Relaxed structures from a DFT study of gaseous tBuCl; name: tert-butyl chloride

They can include metastable forms and fragments. An ion may have rearranged or come apart. Learned potentials proposed many of the starting structures.

The neutral form of the molecule with SMILES CC(C)(C)Cl (4 C, 1 Cl and 9 H atoms, singlet), relaxed in ωB97X-D3(BJ):
14
pbc="F F F"
C -1.373 -0.253 0.432
C 0.113 0.073 0.312
C 0.91 -1.127 -0.194
C 0.346 1.305 -0.559
Cl 0.721 0.463 1.977
H -1.778 -0.497 -0.564
H -1.532 -1.117 1.094
H -1.931 0.604 0.836
H 1.984 -0.894 -0.238
H 0.768 -1.997 0.464
H 0.568 -1.395 -1.207
H 1.416 1.555 -0.606
H -0.012 1.105 -1.583
H -0.199 2.174 -0.163

The cation of the molecule with SMILES CC(C)(C)Cl (4 C, 1 Cl and 9 H atoms, charge +1, doublet), relaxed in ωB97X-D3(BJ):
14
pbc="F F F"
C -1.405 -0.271 0.431
C 0.043 0.163 0.334
C 0.969 -1.15 -0.141
C 0.349 1.333 -0.579
Cl 0.808 0.304 1.886
H -1.779 -0.505 -0.576
H -1.536 -1.145 1.083
H -2.002 0.564 0.833
H 2.03 -0.883 -0.211
H 0.789 -2.017 0.504
H 0.514 -1.28 -1.139
H 1.423 1.56 -0.622
H -0.017 1.105 -1.591
H -0.187 2.223 -0.213

The anion of the molecule with SMILES CC(C)(C)Cl (4 C, 1 Cl and 9 H atoms, charge -1, doublet), relaxed in ωB97X-D3(BJ):
14
pbc="F F F"
C -1.439 -0.305 0.305
C -0.158 -0.206 -0.468
C 0.93 -1.175 -0.119
C 0.26 1.157 -0.93
Cl 0.923 1.197 2.784
H -2.248 0.281 -0.165
H -1.777 -1.351 0.408
H -1.274 0.102 1.325
H 1.381 -0.874 0.85
H 0.544 -2.204 -0.008
H 1.733 -1.182 -0.878
H 1.077 1.107 -1.672
H -0.582 1.718 -1.374
H 0.63 1.734 -0.056

The neutral form of the molecule with SMILES C[C](C)Cl (3 C, 1 Cl and 6 H atoms, doublet), relaxed in ωB97X-D3(BJ):
10
pbc="F F F"
C -1.291 -0.089 -0.263
C 0.07 -0.499 0.175
C 1.272 0.354 -0.032
Cl 0.142 -1.594 1.504
H -1.24 0.405 -1.236
H -1.96 -0.949 -0.338
H -1.745 0.619 0.447
H 1.333 1.152 0.723
H 2.191 -0.231 0.035
H 1.228 0.831 -1.015

The cation of the molecule with SMILES C[C](C)Cl (3 C, 1 Cl and 6 H atoms, charge +1, singlet), relaxed in ωB97X-D3(BJ):
10
pbc="F F F"
C -1.255 0.312 0.009
C 0.148 0.266 0.421
C 1.147 -0.506 -0.318
Cl 0.614 1.104 1.752
H -1.934 0.565 0.822
H -1.3 1.126 -0.737
H -1.539 -0.603 -0.514
H 0.877 -0.588 -1.373
H 1.078 -1.525 0.103
H 2.165 -0.15 -0.165

The anion of the molecule with SMILES C[C](C)Cl (3 C, 1 Cl and 6 H atoms, charge -1, singlet), relaxed in ωB97X-D3(BJ):
10
pbc="F F F"
C -1.214 -0.107 -0.264
C 0.15 -0.761 -0.162
C 1.202 0.327 -0.058
Cl 0.142 -1.541 1.577
H -1.279 0.4 -1.238
H -2.025 -0.839 -0.22
H -1.41 0.66 0.521
H 0.99 1.09 0.727
H 2.198 -0.082 0.14
H 1.247 0.853 -1.022

The neutral form of the molecule with SMILES [CH2]C(C)(C)Cl (4 C, 1 Cl and 8 H atoms, doublet), relaxed in ωB97X-D3(BJ):
13
pbc="F F F"
C -0.752 1.326 -0.288
C 0.057 0.194 0.223
C 1.221 -0.158 -0.699
C -0.793 -1.025 0.568
Cl 0.802 0.784 1.813
H -0.269 2.129 -0.85
H -1.766 1.484 0.091
H 1.846 0.726 -0.893
H 0.827 -0.528 -1.659
H 1.85 -0.939 -0.249
H -1.595 -0.757 1.271
H -1.251 -1.424 -0.353
H -0.176 -1.812 1.025

The cation of the molecule with SMILES [CH2]C(C)(C)Cl (4 C, 1 Cl and 8 H atoms, charge +1, singlet), relaxed in ωB97X-D3(BJ):
13
pbc="F F F"
C 0.882 -0.33 0.243
C -0.309 -0.596 -0.573
C -1.659 -0.621 -0.001
C 1.124 1.212 0.221
Cl -0.124 -0.844 -2.187
H 0.691 -0.654 1.278
H 1.761 -0.846 -0.168
H -2.447 -0.387 -0.73
H -1.804 -1.674 0.327
H -1.718 -0.001 0.905
H 1.992 1.415 0.864
H 0.261 1.766 0.617
H 1.35 1.562 -0.796

The anion of the molecule with SMILES [CH2]C(C)(C)Cl (4 C, 1 Cl and 8 H atoms, charge -1, singlet), relaxed in ωB97X-D3(BJ):
13
pbc="F F F"
C -0.941 1.463 -0.523
C -0.257 0.335 -0.273
C 1.242 0.249 -0.398
C -0.924 -0.936 0.183
Cl 1.688 -1.788 2.642
H -0.432 2.383 -0.834
H -2.03 1.508 -0.405
H 1.686 1.218 -0.677
H 1.517 -0.5 -1.161
H 1.67 -0.111 0.555
H -2.01 -0.805 0.315
H -0.751 -1.741 -0.552
H -0.46 -1.276 1.127
